Relaxed structures from a DFT study of an adlayer of NH on Sc/Si-terminated ScSi(010) (axes c < a < b)

They can include metastable forms and reference structures, such as a clean host or a free molecule. Learned potentials proposed many of the starting structures, and made any amorphous part.

A slab (H13N13Sc32Si32), relaxed in rev-vdW-DF2 with the first 32 atoms held:
90
Lattice="10.8048 0 0 -0.896 10.7675 0 0 0 25" pbc="T T F"
Sc 0.619 0.673 6
Sc 6.022 0.673 6
Sc 3.096 3.365 6
Sc 8.499 3.365 6
Sc 0.171 6.057 6
Sc 5.574 6.057 6
Sc 2.648 8.749 6
Sc 8.051 8.749 6
Si 3.321 0.673 6.562
Si 8.723 0.673 6.562
Si 0.395 3.365 6.562
Si 5.798 3.365 6.562
Si 2.873 6.057 6.562
Si 8.275 6.057 6.562
Si -0.053 8.749 6.562
Si 5.35 8.749 6.562
Si 4.559 2.019 8.182
Si 9.961 2.019 8.182
Si 1.634 4.711 8.182
Si 7.036 4.711 8.182
Si 4.111 7.403 8.182
Si 9.514 7.403 8.182
Si 1.186 10.095 8.182
Si 6.588 10.095 8.182
Sc 1.858 2.019 8.744
Sc 7.26 2.019 8.744
Sc 4.335 4.711 8.744
Sc 9.738 4.711 8.744
Sc 1.41 7.403 8.744
Sc 6.812 7.403 8.744
Sc 3.887 10.095 8.744
Sc 9.289 10.095 8.744
Sc 4.7 1.889 10.933
Sc 10.021 2.072 10.881
Sc 1.674 4.674 10.894
Sc 7.1 4.774 10.896
Sc 4.063 7.338 10.881
Sc 1.128 10.026 10.897
Sc 9.445 7.466 10.956
Sc 6.489 10.186 11.074
Si 1.958 1.943 11.307
Si 4.419 4.617 11.307
Si 6.786 7.51 11.406
Si 9.18 10.111 11.406
Si 7.369 2.138 11.576
Si 3.778 9.975 11.575
Si 9.793 4.779 11.726
Si 1.348 7.342 11.728
Si 3.231 3.241 12.749
Si 0.661 0.713 12.761
Si 5.537 6.01 12.761
Si 7.842 8.941 13.188
Si 5.99 0.701 13.262
Si 8.54 3.555 13.346
Si 2.463 8.692 13.348
Si 0.194 6.036 13.404
Sc 8.763 0.873 13.731
Sc 0.628 3.2 13.747
Sc 3.056 5.839 13.748
Sc 8.144 6.312 13.745
Sc 5.154 8.69 13.73
Sc -0.317 8.858 13.745
Sc 3.222 0.665 13.836
Sc 5.798 3.462 13.837
N 1.214 1.287 14.389
N 3.723 2.788 14.396
N 5.011 5.412 14.388
N 6.9 1.665 14.505
N 9.571 2.69 14.523
N 3.411 7.736 14.524
N 6.96 7.918 14.505
N 8.788 9.904 14.505
N 4.206 10.48 14.501
N 7.631 4.476 14.577
N 1.205 5.104 14.59
N 10.014 6.941 14.598
N 1.469 9.521 14.579
H 0.717 0.786 15.132
H 5.468 5.949 15.132
H 3.237 3.236 15.185
H 6.701 1.424 15.486
H 9.295 2.883 15.492
H 7.864 4.202 15.539
H 3.197 7.997 15.493
H 7.229 8.154 15.47
H 1.763 9.315 15.541
H 8.575 9.617 15.47
H 4.426 10.697 15.483
H 0.964 5.325 15.566
H 10.239 6.736 15.58

A slab (H13N13Sc32Si32), relaxed in rev-vdW-DF2 with the first 32 atoms held:
90
Lattice="10.8048 0 0 -0.896 10.7675 0 0 0 25" pbc="T T F"
Sc 0.619 0.673 6
Sc 6.022 0.673 6
Sc 3.096 3.365 6
Sc 8.499 3.365 6
Sc 0.171 6.057 6
Sc 5.574 6.057 6
Sc 2.648 8.749 6
Sc 8.051 8.749 6
Si 3.321 0.673 6.562
Si 8.723 0.673 6.562
Si 0.395 3.365 6.562
Si 5.798 3.365 6.562
Si 2.873 6.057 6.562
Si 8.275 6.057 6.562
Si -0.053 8.749 6.562
Si 5.35 8.749 6.562
Si 4.559 2.019 8.182
Si 9.961 2.019 8.182
Si 1.634 4.711 8.182
Si 7.036 4.711 8.182
Si 4.111 7.403 8.182
Si 9.514 7.403 8.182
Si 1.186 10.095 8.182
Si 6.588 10.095 8.182
Sc 1.858 2.019 8.744
Sc 7.26 2.019 8.744
Sc 4.335 4.711 8.744
Sc 9.738 4.711 8.744
Sc 1.41 7.403 8.744
Sc 6.812 7.403 8.744
Sc 3.887 10.095 8.744
Sc 9.289 10.095 8.744
Sc 4.488 1.98 10.892
Sc 9.821 2.148 10.93
Sc 1.684 4.711 10.867
Sc 4.148 7.368 10.945
Sc 9.547 7.477 10.892
Sc 6.593 10.044 10.866
Sc 1.185 10.095 11.014
Sc 7.108 4.645 11.082
Si 1.754 2.059 11.327
Si 9.241 10.195 11.327
Si 4.407 4.701 11.426
Si 6.828 7.332 11.426
Si 1.432 7.328 11.547
Si 3.963 10.079 11.547
Si 7.147 1.918 11.582
Si 9.829 4.832 11.582
Si 0.454 0.825 12.816
Si 3.033 3.283 12.806
Si 8.128 8.819 12.806
Si 2.631 8.765 12.976
Si 5.737 5.906 13.191
Si 5.897 0.537 13.303
Si 8.471 3.391 13.27
Si 0.296 6.192 13.303
Sc 3.089 6.058 13.712
Sc 5.367 8.533 13.712
Sc 8.664 0.626 13.821
Sc 5.704 3.209 13.75
Sc 0.437 3.427 13.821
Sc 8.423 6.163 13.75
Sc 2.951 0.716 14.1
Sc -0.126 9.113 14.1
N 10.663 1.374 14.405
N 2.425 2.764 14.414
N 8.594 9.467 14.414
N 4.897 1.361 14.533
N 7.561 2.42 14.507
N 9.363 4.377 14.507
N 4.763 4.96 14.499
N 1.316 5.331 14.489
N 6.599 6.956 14.499
N 10.197 7.121 14.533
N 3.362 8.092 14.47
N 5.944 10.36 14.489
H 0.354 0.917 15.188
H 2.899 3.28 15.163
H 8.12 8.952 15.163
H 2.91 8.507 15.301
N 1.121 10.154 15.352
H 5.256 1.175 15.477
H 7.784 2.643 15.488
H 9.159 4.137 15.488
H 4.966 5.238 15.47
H 1.072 5.548 15.464
H 6.339 6.731 15.47
H -0.392 6.778 15.477
H 5.707 10.585 15.464
H 1.109 10.164 16.38

A slab (H13N13Sc32Si32), relaxed in rev-vdW-DF2 with the first 32 atoms held:
90
Lattice="10.8048 0 0 -0.896 10.7675 0 0 0 25" pbc="T T F"
Sc 0.619 0.673 6
Sc 6.022 0.673 6
Sc 3.096 3.365 6
Sc 8.499 3.365 6
Sc 0.171 6.057 6
Sc 5.574 6.057 6
Sc 2.648 8.749 6
Sc 8.051 8.749 6
Si 3.321 0.673 6.562
Si 8.723 0.673 6.562
Si 0.395 3.365 6.562
Si 5.798 3.365 6.562
Si 2.873 6.057 6.562
Si 8.275 6.057 6.562
Si -0.053 8.749 6.562
Si 5.35 8.749 6.562
Si 4.559 2.019 8.182
Si 9.961 2.019 8.182
Si 1.634 4.711 8.182
Si 7.036 4.711 8.182
Si 4.111 7.403 8.182
Si 9.514 7.403 8.182
Si 1.186 10.095 8.182
Si 6.588 10.095 8.182
Sc 1.858 2.019 8.744
Sc 7.26 2.019 8.744
Sc 4.335 4.711 8.744
Sc 9.738 4.711 8.744
Sc 1.41 7.403 8.744
Sc 6.812 7.403 8.744
Sc 3.887 10.095 8.744
Sc 9.289 10.095 8.744
Sc 4.717 1.885 10.945
Sc 10.027 2.08 10.894
Sc 1.685 4.673 10.892
Sc 7.115 4.744 10.903
Sc 4.05 7.333 10.875
Sc 1.12 10.021 10.916
Sc 9.455 7.468 10.951
Sc 6.464 10.201 11.015
Si 1.965 1.94 11.306
Si 4.431 4.612 11.312
Si 6.773 7.485 11.334
Si 9.198 10.154 11.452
Si 7.392 2.122 11.604
Si 3.769 9.973 11.588
Si 1.349 7.336 11.711
Si 9.799 4.791 11.758
Si 0.673 0.747 12.802
Si 3.241 3.244 12.754
Si 5.545 6.017 12.753
Si 7.78 8.861 12.918
Si 6.017 0.707 13.269
Si 2.393 8.701 13.345
Si 8.543 3.537 13.363
Si 0.18 6.12 13.425
Sc 0.637 3.26 13.746
Sc 3.073 5.839 13.748
Sc 5.153 8.693 13.745
Sc 3.254 0.691 13.85
Sc 8.115 6.349 13.791
Sc 8.834 0.778 13.939
Sc 5.815 3.481 13.852
Sc -0.564 9.075 14.117
N 1.279 1.371 14.395
N 3.763 2.824 14.405
N 5.041 5.459 14.403
N 6.928 1.667 14.517
N 9.597 2.7 14.519
N 3.376 7.755 14.492
N 7.066 8.088 14.468
N 4.222 10.487 14.512
N 7.652 4.481 14.588
N 1.198 5.166 14.586
N 9.993 6.995 14.624
N 1.435 9.548 14.563
H 0.734 0.904 15.136
H 3.254 3.244 15.195
H 5.496 5.986 15.155
N 8.967 10.247 15.188
H 7.514 8.584 15.255
H 6.688 1.452 15.496
H 9.345 2.891 15.496
H 3.167 8.004 15.466
H 1.744 9.355 15.525
H 4.473 10.684 15.492
H 7.885 4.205 15.55
H 0.981 5.394 15.565
H 10.177 6.729 15.601
H 8.76 10.259 16.197

A slab (H13N13Sc32Si32), relaxed in rev-vdW-DF2 with the first 32 atoms held:
90
Lattice="10.8048 0 0 -0.896 10.7675 0 0 0 25" pbc="T T F"
Sc 0.619 0.673 6
Sc 6.022 0.673 6
Sc 3.096 3.365 6
Sc 8.499 3.365 6
Sc 0.171 6.057 6
Sc 5.574 6.057 6
Sc 2.648 8.749 6
Sc 8.051 8.749 6
Si 3.321 0.673 6.562
Si 8.723 0.673 6.562
Si 0.395 3.365 6.562
Si 5.798 3.365 6.562
Si 2.873 6.057 6.562
Si 8.275 6.057 6.562
Si -0.053 8.749 6.562
Si 5.35 8.749 6.562
Si 4.559 2.019 8.182
Si 9.961 2.019 8.182
Si 1.634 4.711 8.182
Si 7.036 4.711 8.182
Si 4.111 7.403 8.182
Si 9.514 7.403 8.182
Si 1.186 10.095 8.182
Si 6.588 10.095 8.182
Sc 1.858 2.019 8.744
Sc 7.26 2.019 8.744
Sc 4.335 4.711 8.744
Sc 9.738 4.711 8.744
Sc 1.41 7.403 8.744
Sc 6.812 7.403 8.744
Sc 3.887 10.095 8.744
Sc 9.289 10.095 8.744
Sc 4.509 1.922 10.887
Sc 9.891 2.145 10.922
Sc 1.573 4.655 10.894
Sc 4.199 7.243 10.925
Sc 1.226 10.05 10.939
Sc 6.654 10.133 10.85
Sc 9.534 7.495 10.993
Sc 6.955 4.774 11.085
Si 1.484 7.333 11.305
Si 3.968 9.95 11.334
Si 7.25 2.112 11.415
Si 9.64 4.766 11.441
Si 6.811 7.455 11.496
Si 4.231 4.562 11.58
Si 9.366 10.296 11.557
Si 1.798 1.955 11.721
Si 6.021 0.598 12.735
Si 0.242 6.124 12.813
Si 2.742 8.597 12.796
Si 8.067 8.917 12.897
Si 8.312 3.592 13.225
Si 2.965 3.233 13.346
Si 5.606 6.02 13.273
Si 0.733 0.56 13.388
Sc 8.611 0.844 13.736
Sc 5.647 3.242 13.732
Sc 0.156 3.439 13.739
Sc 3.607 0.331 13.849
Sc 2.856 6.015 13.809
Sc 5.464 8.811 13.841
Sc 8.406 6.436 14.08
Sc -0.133 8.514 14.145
N 5.651 0.015 14.407
N 0.897 6.674 14.394
N 3.371 8.17 14.398
N 7.494 9.646 14.42
N 10.503 1.499 14.513
N 3.89 2.276 14.535
N 7.475 2.511 14.513
N 1.961 4.098 14.53
N 9.289 4.512 14.515
N 4.695 5.019 14.493
N 6.426 7.004 14.55
N 0.796 10.441 14.653
H 6.056 0.607 15.139
H 0.455 6.161 15.162
H 2.836 8.506 15.211
H 7.969 9.119 15.183
N 9.334 7.718 15.411
H 10.668 1.266 15.502
H 3.666 2.542 15.501
H 7.733 2.759 15.478
H 2.243 3.91 15.5
H 9.125 4.205 15.486
H 4.911 5.207 15.482
H 6.135 6.811 15.518
H 1.473 0.001 15.606
H 9.398 7.511 16.416

A slab (H14N14Sc32Si32), relaxed in rev-vdW-DF2 with the first 32 atoms held:
92
Lattice="10.8048 0 0 -0.896 10.7675 0 0 0 25" pbc="T T F"
Sc 0.619 0.673 6
Sc 6.022 0.673 6
Sc 3.096 3.365 6
Sc 8.499 3.365 6
Sc 0.171 6.057 6
Sc 5.574 6.057 6
Sc 2.648 8.749 6
Sc 8.051 8.749 6
Si 3.321 0.673 6.562
Si 8.723 0.673 6.562
Si 0.395 3.365 6.562
Si 5.798 3.365 6.562
Si 2.873 6.057 6.562
Si 8.275 6.057 6.562
Si -0.053 8.749 6.562
Si 5.35 8.749 6.562
Si 4.559 2.019 8.182
Si 9.961 2.019 8.182
Si 1.634 4.711 8.182
Si 7.036 4.711 8.182
Si 4.111 7.403 8.182
Si 9.514 7.403 8.182
Si 1.186 10.095 8.182
Si 6.588 10.095 8.182
Sc 1.858 2.019 8.744
Sc 7.26 2.019 8.744
Sc 4.335 4.711 8.744
Sc 9.738 4.711 8.744
Sc 1.41 7.403 8.744
Sc 6.812 7.403 8.744
Sc 3.887 10.095 8.744
Sc 9.289 10.095 8.744
Sc 4.602 1.979 10.898
Sc 10.023 2.088 10.887
Sc 6.972 4.638 10.885
Sc 4.047 7.335 10.887
Sc 1.253 10.164 10.885
Sc 1.542 4.795 10.96
Sc 9.397 7.51 11.044
Sc 6.785 9.913 10.981
Si 7.338 1.911 11.297
Si 4.002 10.027 11.297
Si 9.69 4.835 11.423
Si 1.282 7.44 11.424
Si 6.669 7.264 11.602
Si 9.415 10.249 11.602
Si 1.913 2.095 11.711
Si 4.263 4.649 11.711
Si 6.19 0.518 12.747
Si 8.464 3.293 12.742
Si 2.718 8.789 12.742
Si 0.672 0.882 13.349
Si 5.37 5.987 13.349
Si -0.01 6.224 13.303
Si 3.137 3.327 13.389
N 9.425 7.484 13.445
Si 8.023 8.775 13.392
Sc 3.572 0.514 13.735
Sc 5.977 3.128 13.735
Sc 0.291 3.603 13.706
Sc 2.627 6.141 13.706
Sc 8.026 5.819 13.767
Sc 0.164 9.016 13.767
Sc 8.727 0.811 13.852
Sc 5.212 8.732 13.852
N 6.647 0.097 14.411
N 7.933 2.751 14.393
N 3.213 9.363 14.393
H 9.41 7.498 14.479
N 7.058 7.803 14.539
N 8.911 9.817 14.539
N 1.71 0.08 14.573
N 10.551 1.809 14.565
N 4.142 2.403 14.591
N 2.152 4.234 14.579
N 6.255 5.019 14.574
N 9.924 5.144 14.554
N 4.37 6.833 14.565
N 0.994 7.181 14.555
H 8.427 3.27 15.125
H 2.738 8.828 15.126
H 6.152 0.554 15.19
H 1.446 0.327 15.532
H -0.031 1.542 15.53
H 5.988 5.262 15.532
H 10.203 5.349 15.524
H 4.654 6.633 15.53
H 0.813 6.886 15.524
H 7.262 7.983 15.534
H 8.749 9.599 15.535
H 3.9 2.625 15.566
H 2.374 4.03 15.563

A slab (H14N14Sc32Si32), relaxed in rev-vdW-DF2 with the first 32 atoms held:
92
Lattice="10.8048 0 0 -0.896 10.7675 0 0 0 25" pbc="T T F"
Sc 0.619 0.673 6
Sc 6.022 0.673 6
Sc 3.096 3.365 6
Sc 8.499 3.365 6
Sc 0.171 6.057 6
Sc 5.574 6.057 6
Sc 2.648 8.749 6
Sc 8.051 8.749 6
Si 3.321 0.673 6.562
Si 8.723 0.673 6.562
Si 0.395 3.365 6.562
Si 5.798 3.365 6.562
Si 2.873 6.057 6.562
Si 8.275 6.057 6.562
Si -0.053 8.749 6.562
Si 5.35 8.749 6.562
Si 4.559 2.019 8.182
Si 9.961 2.019 8.182
Si 1.634 4.711 8.182
Si 7.036 4.711 8.182
Si 4.111 7.403 8.182
Si 9.514 7.403 8.182
Si 1.186 10.095 8.182
Si 6.588 10.095 8.182
Sc 1.858 2.019 8.744
Sc 7.26 2.019 8.744
Sc 4.335 4.711 8.744
Sc 9.738 4.711 8.744
Sc 1.41 7.403 8.744
Sc 6.812 7.403 8.744
Sc 3.887 10.095 8.744
Sc 9.289 10.095 8.744
Sc 4.52 2.046 10.85
Sc 9.993 2.006 10.942
Sc 6.997 4.641 10.868
Sc 1.237 10.144 10.872
Sc 1.58 4.793 11.034
Sc 6.696 9.967 10.971
Sc 4.181 7.347 11.102
Sc 9.442 7.474 11.082
Si 7.225 1.904 11.293
Si 3.97 10.115 11.301
Si 6.801 7.263 11.442
Si 9.725 4.718 11.473
Si 1.41 7.436 11.495
Si 9.394 10.172 11.528
Si 4.297 4.695 11.711
Si 1.826 2.084 11.778
Si 6.037 0.637 12.815
Si 8.431 3.174 12.756
Si 2.777 8.886 12.819
Si 7.707 8.977 13.19
Si 3.028 3.485 13.35
N 9.558 7.261 13.273
Si 0.297 0.871 13.412
Si 0.085 6.178 13.641
Sc 3.448 0.659 13.723
Sc 5.86 3.205 13.716
Sc 8.116 5.695 13.672
Si 5.476 6.664 13.742
Sc 0.101 8.967 13.683
Sc 0.212 3.549 13.827
Sc 2.769 6.326 13.954
H 9.221 7.66 14.17
N 6.91 7.737 14.28
N 1.536 0.102 14.429
Sc 8.337 0.748 14.432
N 7.813 2.88 14.437
N 6.15 5.174 14.413
N 8.854 9.656 14.381
N 4.006 2.546 14.549
N 3.076 9.542 14.488
N 2.077 4.38 14.592
Sc 5.177 9.309 14.622
N 1.014 7.265 14.742
N 10.331 1.775 14.756
N 9.932 5.11 14.762
N 4.367 7.138 15.08
H 8.387 3.339 15.152
H 2.552 9.009 15.191
H 7.087 7.816 15.298
H 1.296 0.182 15.425
H 6.135 5.239 15.444
H 8.626 9.461 15.371
H 3.78 2.77 15.525
H 2.281 4.154 15.579
H -0.073 1.54 15.675
H 0.869 7.091 15.745
H 10.141 5.24 15.76
N 6.315 10.472 15.812
H 4.624 6.747 15.998
H 6.901 0.179 16.671

A slab (H14N14Sc32Si32), relaxed in rev-vdW-DF2 with the first 32 atoms held:
92
Lattice="10.8048 0 0 -0.896 10.7675 0 0 0 25" pbc="T T F"
Sc 0.619 0.673 6
Sc 6.022 0.673 6
Sc 3.096 3.365 6
Sc 8.499 3.365 6
Sc 0.171 6.057 6
Sc 5.574 6.057 6
Sc 2.648 8.749 6
Sc 8.051 8.749 6
Si 3.321 0.673 6.562
Si 8.723 0.673 6.562
Si 0.395 3.365 6.562
Si 5.798 3.365 6.562
Si 2.873 6.057 6.562
Si 8.275 6.057 6.562
Si -0.053 8.749 6.562
Si 5.35 8.749 6.562
Si 4.559 2.019 8.182
Si 9.961 2.019 8.182
Si 1.634 4.711 8.182
Si 7.036 4.711 8.182
Si 4.111 7.403 8.182
Si 9.514 7.403 8.182
Si 1.186 10.095 8.182
Si 6.588 10.095 8.182
Sc 1.858 2.019 8.744
Sc 7.26 2.019 8.744
Sc 4.335 4.711 8.744
Sc 9.738 4.711 8.744
Sc 1.41 7.403 8.744
Sc 6.812 7.403 8.744
Sc 3.887 10.095 8.744
Sc 9.289 10.095 8.744
Sc 9.953 2.075 10.863
Sc 6.99 4.635 10.895
Sc 1.579 4.761 10.949
Sc 4.055 7.406 10.863
Sc 1.258 10.147 10.895
Sc 4.56 2.018 11.011
Sc 6.779 9.92 10.972
Sc 9.421 7.488 11.053
Si 7.3 1.905 11.313
Si 4.005 10.064 11.313
Si 9.707 4.801 11.449
Si 1.317 7.426 11.449
Si 1.779 2.042 11.54
Si 4.306 4.787 11.54
Si 6.686 7.267 11.608
Si 9.414 10.232 11.608
Si 6.207 0.503 12.81
Si 8.419 3.275 12.779
Si 2.732 8.836 12.779
Si 3.113 3.349 12.959
Si 0.736 0.841 13.312
Si 5.417 5.927 13.312
Si 0.019 6.197 13.309
Si 8.066 8.735 13.421
N 9.46 7.452 13.47
Sc 0.389 3.571 13.687
Sc 2.667 6.046 13.687
Sc 8.777 0.771 13.835
Sc 8.06 5.778 13.801
Sc 5.257 8.686 13.835
Sc 0.208 8.986 13.801
Sc 3.687 0.639 14.085
Sc 5.862 3.003 14.084
N 7.945 2.692 14.417
N 3.274 9.356 14.417
N 5.884 10.743 14.411
N 10.586 1.788 14.491
N 2.392 4.013 14.458
N 4.393 6.799 14.49
H 9.445 7.465 14.504
N 1.74 0.079 14.594
N 6.259 4.989 14.594
N 9.985 5.093 14.554
N 1.05 7.125 14.554
N 7.095 7.757 14.553
N 8.96 9.783 14.554
H 6.279 0.435 15.191
H 8.46 3.184 15.154
H 2.826 8.802 15.154
N 4.625 1.958 15.336
H 2.847 3.594 15.285
H 1.389 0.305 15.531
H 0.011 1.577 15.47
H 6.004 5.32 15.53
H 10.259 5.297 15.526
H 4.623 6.588 15.469
H 0.87 6.834 15.526
H 7.272 7.959 15.55
H 8.773 9.589 15.55
H 4.642 1.946 16.364

A slab (H14N14Sc32Si32), relaxed in rev-vdW-DF2 with the first 32 atoms held:
92
Lattice="10.8048 0 0 -0.896 10.7675 0 0 0 25" pbc="T T F"
Sc 0.619 0.673 6
Sc 6.022 0.673 6
Sc 3.096 3.365 6
Sc 8.499 3.365 6
Sc 0.171 6.057 6
Sc 5.574 6.057 6
Sc 2.648 8.749 6
Sc 8.051 8.749 6
Si 3.321 0.673 6.562
Si 8.723 0.673 6.562
Si 0.395 3.365 6.562
Si 5.798 3.365 6.562
Si 2.873 6.057 6.562
Si 8.275 6.057 6.562
Si -0.053 8.749 6.562
Si 5.35 8.749 6.562
Si 4.559 2.019 8.182
Si 9.961 2.019 8.182
Si 1.634 4.711 8.182
Si 7.036 4.711 8.182
Si 4.111 7.403 8.182
Si 9.514 7.403 8.182
Si 1.186 10.095 8.182
Si 6.588 10.095 8.182
Sc 1.858 2.019 8.744
Sc 7.26 2.019 8.744
Sc 4.335 4.711 8.744
Sc 9.738 4.711 8.744
Sc 1.41 7.403 8.744
Sc 6.812 7.403 8.744
Sc 3.887 10.095 8.744
Sc 9.289 10.095 8.744
Sc 9.971 2.045 10.869
Sc 7.008 4.634 10.889
Sc 1.573 4.844 11.007
Sc 4.134 7.358 10.979
Sc 6.709 9.954 10.975
Sc 1.219 10.161 10.969
Sc 4.538 1.965 11.072
Sc 9.513 7.471 11.057
Si 3.988 10.055 11.337
Si 7.279 1.882 11.384
Si 4.29 4.666 11.385
Si 1.789 2.161 11.45
Si 9.731 4.772 11.465
Si 6.841 7.32 11.49
Si 1.393 7.468 11.481
Si 9.297 10.207 11.479
Si 8.46 3.272 12.786
Si 2.728 8.842 12.813
Si 6.104 0.51 12.936
Si 5.541 5.898 12.882
Si 0.754 0.719 13.002
Si 3.12 3.406 12.993
N 9.516 7.423 13.323
Si 8.181 8.724 13.416
Si 0.131 6.287 13.457
Sc 0.413 3.544 13.734
Sc 8.085 5.816 13.844
Sc 8.854 0.755 13.863
Sc 2.928 6.237 14.081
Sc 5.229 8.55 14.081
Sc 5.908 3.09 14.155
H 9.823 7.861 14.207
N 0.03 1.609 14.385
N 6.032 5.18 14.439
N 2.782 9.629 14.38
N 8.021 2.748 14.457
N 2.426 4.096 14.507
N 7.161 7.759 14.511
N 5.899 10.654 14.458
N 10.05 5.113 14.588
N 9.077 9.717 14.641
Sc 3.45 0.964 14.721
N 1.039 7.226 14.72
Sc 0.585 9.475 14.825
H 3.029 8.956 15.138
H 8.568 3.181 15.21
H 5.59 5.741 15.189
H 6.366 0.368 15.27
H 0.458 1.228 15.252
N 4.152 7.282 15.314
H 2.883 3.703 15.35
H 7.368 7.907 15.511
N 4.828 2.151 15.595
H 10.259 5.31 15.578
H 8.662 9.612 15.581
H 0.945 6.796 15.655
N 2.001 0.196 16.029
H 4.185 7.268 16.342
H 4.992 2.257 16.604
H 1.816 0.635 16.937

A slab (H16N16Sc32Si32), relaxed in rev-vdW-DF2 with the first 32 atoms held:
96
Lattice="10.8048 0 0 -0.896 10.7675 0 0 0 25" pbc="T T F"
Sc 0.619 0.673 6
Sc 6.022 0.673 6
Sc 3.096 3.365 6
Sc 8.499 3.365 6
Sc 0.171 6.057 6
Sc 5.574 6.057 6
Sc 2.648 8.749 6
Sc 8.051 8.749 6
Si 3.321 0.673 6.562
Si 8.723 0.673 6.562
Si 0.395 3.365 6.562
Si 5.798 3.365 6.562
Si 2.873 6.057 6.562
Si 8.275 6.057 6.562
Si -0.053 8.749 6.562
Si 5.35 8.749 6.562
Si 4.559 2.019 8.182
Si 9.961 2.019 8.182
Si 1.634 4.711 8.182
Si 7.036 4.711 8.182
Si 4.111 7.403 8.182
Si 9.514 7.403 8.182
Si 1.186 10.095 8.182
Si 6.588 10.095 8.182
Sc 1.858 2.019 8.744
Sc 7.26 2.019 8.744
Sc 4.335 4.711 8.744
Sc 9.738 4.711 8.744
Sc 1.41 7.403 8.744
Sc 6.812 7.403 8.744
Sc 3.887 10.095 8.744
Sc 9.289 10.095 8.744
Sc 4.438 2.097 10.922
Sc 1.651 4.629 10.922
Sc 6.697 10.107 10.936
Sc 9.82 2.046 10.954
Sc 9.56 7.481 11.006
Sc 7.008 4.733 11.085
Sc 4.165 7.49 11.152
Sc 1.268 10.062 11.185
Si 6.896 7.404 11.328
Si 1.701 1.948 11.444
Si 3.979 10.186 11.427
Si 9.38 10.186 11.391
Si 7.113 1.992 11.459
Si 4.344 4.745 11.467
Si 9.747 4.7 11.45
Si 1.473 7.335 11.503
Si 0.047 6.096 13.015
Si 8.156 8.789 12.997
Si 3.039 3.259 13.056
Si 8.372 3.326 13.133
Si 6.091 6.377 13.449
Si 2.31 8.947 13.447
Sc 2.738 5.934 13.649
N 4.544 7.205 13.552
Sc 8.908 0.611 13.716
Sc 3.907 0.791 13.723
Sc 0.299 3.3 13.728
Sc 5.483 9.232 13.665
Sc 5.644 3.55 13.91
N 7.151 7.73 14.138
N 9.113 9.565 14.331
N 2.207 2.033 14.442
N 3.708 4.271 14.44
N 0.875 5.243 14.366
N 7.508 2.304 14.489
N 9.258 4.137 14.478
H 4.244 7.498 14.499
N 3.558 9.686 14.501
Si 1.103 0.599 14.572
N 1.811 7.75 14.642
Si 6.358 0.973 14.717
N 10.448 1.527 14.847
Sc 8.526 6.039 14.766
N 6.405 5.315 14.869
H 7.136 7.959 15.15
Sc -0.144 8.451 15.197
H 8.584 9.543 15.226
N 4.984 1.78 15.333
H 0.486 5.595 15.254
N 6.421 10.423 15.253
H 2.448 2.356 15.391
H 7.795 2.662 15.408
H 9.274 3.636 15.377
H 3.384 3.998 15.375
H 2.311 7.906 15.532
H 3.426 9.613 15.516
H 5.821 5.584 15.676
H 10.246 1.465 15.856
N 0.543 10.337 15.908
N 9.569 7.015 16.184
H 6.729 10.288 16.223
H 4.789 2.046 16.304
H 1.421 10.52 16.403
H 9.61 6.828 17.193

A slab (H16N16Sc32Si32), relaxed in rev-vdW-DF2 with the first 32 atoms held:
96
Lattice="10.8048 0 0 -0.896 10.7675 0 0 0 25" pbc="T T F"
Sc 0.619 0.673 6
Sc 6.022 0.673 6
Sc 3.096 3.365 6
Sc 8.499 3.365 6
Sc 0.171 6.057 6
Sc 5.574 6.057 6
Sc 2.648 8.749 6
Sc 8.051 8.749 6
Si 3.321 0.673 6.562
Si 8.723 0.673 6.562
Si 0.395 3.365 6.562
Si 5.798 3.365 6.562
Si 2.873 6.057 6.562
Si 8.275 6.057 6.562
Si -0.053 8.749 6.562
Si 5.35 8.749 6.562
Si 4.559 2.019 8.182
Si 9.961 2.019 8.182
Si 1.634 4.711 8.182
Si 7.036 4.711 8.182
Si 4.111 7.403 8.182
Si 9.514 7.403 8.182
Si 1.186 10.095 8.182
Si 6.588 10.095 8.182
Sc 1.858 2.019 8.744
Sc 7.26 2.019 8.744
Sc 4.335 4.711 8.744
Sc 9.738 4.711 8.744
Sc 1.41 7.403 8.744
Sc 6.812 7.403 8.744
Sc 3.887 10.095 8.744
Sc 9.289 10.095 8.744
Sc 4.435 2.102 10.919
Sc 1.651 4.632 10.922
Sc 6.7 10.103 10.935
Sc 9.818 2.046 10.954
Sc 9.56 7.481 11.007
Sc 7.01 4.729 11.081
Sc 4.165 7.495 11.154
Sc 1.269 10.064 11.186
Si 6.897 7.398 11.33
Si 1.7 1.95 11.443
Si 9.747 4.7 11.449
Si 3.984 10.193 11.426
Si 9.383 10.187 11.392
Si 7.106 1.987 11.462
Si 4.345 4.748 11.467
Si 1.472 7.338 11.502
Si 0.049 6.097 13.013
Si 8.152 8.789 12.996
Si 3.04 3.26 13.055
Si 8.375 3.322 13.13
Si 6.085 6.382 13.448
Si 2.307 8.949 13.448
Sc 2.739 5.935 13.649
N 4.539 7.21 13.552
Sc 8.91 0.609 13.718
Sc 3.922 0.794 13.72
Sc 0.301 3.301 13.724
Sc 5.482 9.239 13.672
Sc 5.647 3.548 13.905
N 7.146 7.732 14.138
N 9.108 9.561 14.331
N 2.217 2.036 14.438
N 3.712 4.272 14.438
N 0.875 5.243 14.364
N 7.511 2.304 14.492
N 9.26 4.137 14.474
H 4.238 7.508 14.498
N 3.554 9.687 14.505
Si 1.116 0.6 14.564
N 1.807 7.751 14.641
Si 6.362 0.974 14.728
N 10.458 1.524 14.838
Sc 8.529 6.041 14.754
N 6.408 5.315 14.86
H 7.135 7.956 15.15
Sc -0.146 8.455 15.195
H 8.579 9.537 15.226
N 4.988 1.784 15.337
H 0.485 5.595 15.253
N 6.424 10.423 15.264
H 2.457 2.361 15.387
H 7.797 2.669 15.409
H 9.275 3.638 15.374
H 3.391 4.001 15.374
H 2.307 7.905 15.532
H 3.412 9.621 15.519
H 5.824 5.578 15.669
H 10.256 1.465 15.847
N 0.546 10.34 15.906
N 9.566 7.013 16.177
H 6.74 10.288 16.231
H 4.786 2.065 16.302
H 1.422 10.521 16.405
H 9.606 6.826 17.186
